Relaxed surfaces of LaNi2In (Pmma)

Miller indices refer to the conventional cell with roughly a = 5.3 Å, b = 4.1 Å, c = 7.1 Å. A slab's termination, or an adsorbate's site, needn't be the most stable one. Unless it was free, the lattice is the bulk crystal's, which may come from another functional.

A (100) slab (8 In, 8 La and 16 Ni atoms), relaxed in RPBE:
32
Lattice="7.3042 0 0 0 8.3402 0 0 0 26.3504" pbc="T T F"
Ni 7.137 2.085 8.297
In 2.287 6.255 8.926
La 5.343 0.056 9.036
In 2.467 2.085 8.968
La 5.343 4.114 9.036
Ni 0.747 0.034 9.495
Ni 0.747 4.136 9.495
Ni 0.04 6.255 10.549
Ni 0.045 2.085 10.667
In 4.838 6.255 11.706
In 4.829 2.085 11.75
Ni 6.537 4.178 11.753
Ni 6.537 8.333 11.753
La 2.047 0.001 11.918
La 2.047 4.169 11.918
Ni 7.302 6.255 13.145
Ni 0.002 2.085 13.206
La 5.258 -0.001 14.432
La 5.258 4.171 14.432
Ni 0.767 0.007 14.597
In 2.466 2.085 14.644
Ni 0.767 4.163 14.597
In 2.475 6.255 14.6
Ni 7.259 6.255 15.683
Ni 7.265 2.085 15.802
Ni 6.557 4.204 16.856
Ni 6.557 8.306 16.856
La 1.961 4.226 17.314
La 1.961 8.285 17.314
In 5.017 2.085 17.425
In 4.837 6.255 17.382
Ni 0.167 6.255 18.054

A (100) slab with CO added as an adsorbate (1 C, 8 In, 8 La, 16 Ni and 1 O atoms), relaxed in RPBE with the first 23 atoms held:
34
Lattice="7.3042 0 0 0 8.3402 0 0 0 26.3504" pbc="T T F"
Ni 7.137 2.085 7.047
In 2.467 2.085 7.718
In 2.287 6.255 7.676
La 5.343 0.056 7.786
La 5.343 4.114 7.786
Ni 0.747 0.034 8.245
Ni 0.747 4.136 8.245
Ni 0.04 6.255 9.299
Ni 0.045 2.085 9.417
In 4.829 2.085 10.5
Ni 6.537 4.178 10.503
In 4.838 6.255 10.456
Ni 6.537 8.333 10.503
La 2.047 0.001 10.668
La 2.047 4.169 10.668
Ni 7.302 6.255 11.895
Ni 0.002 2.085 11.956
La 5.258 -0.001 13.182
La 5.258 4.171 13.182
Ni 0.767 0.007 13.347
Ni 0.767 4.163 13.347
In 2.466 2.085 13.394
In 2.475 6.255 13.35
Ni 7.293 6.255 14.471
Ni 7.274 2.085 14.562
Ni 6.496 4.204 15.573
Ni 6.494 8.307 15.572
In 4.963 2.085 16.119
La 1.892 4.206 16.069
In 4.775 6.255 16.119
La 1.892 8.305 16.068
Ni 0.036 6.257 16.894
C 0.657 6.266 18.518
O 1.055 6.276 19.622
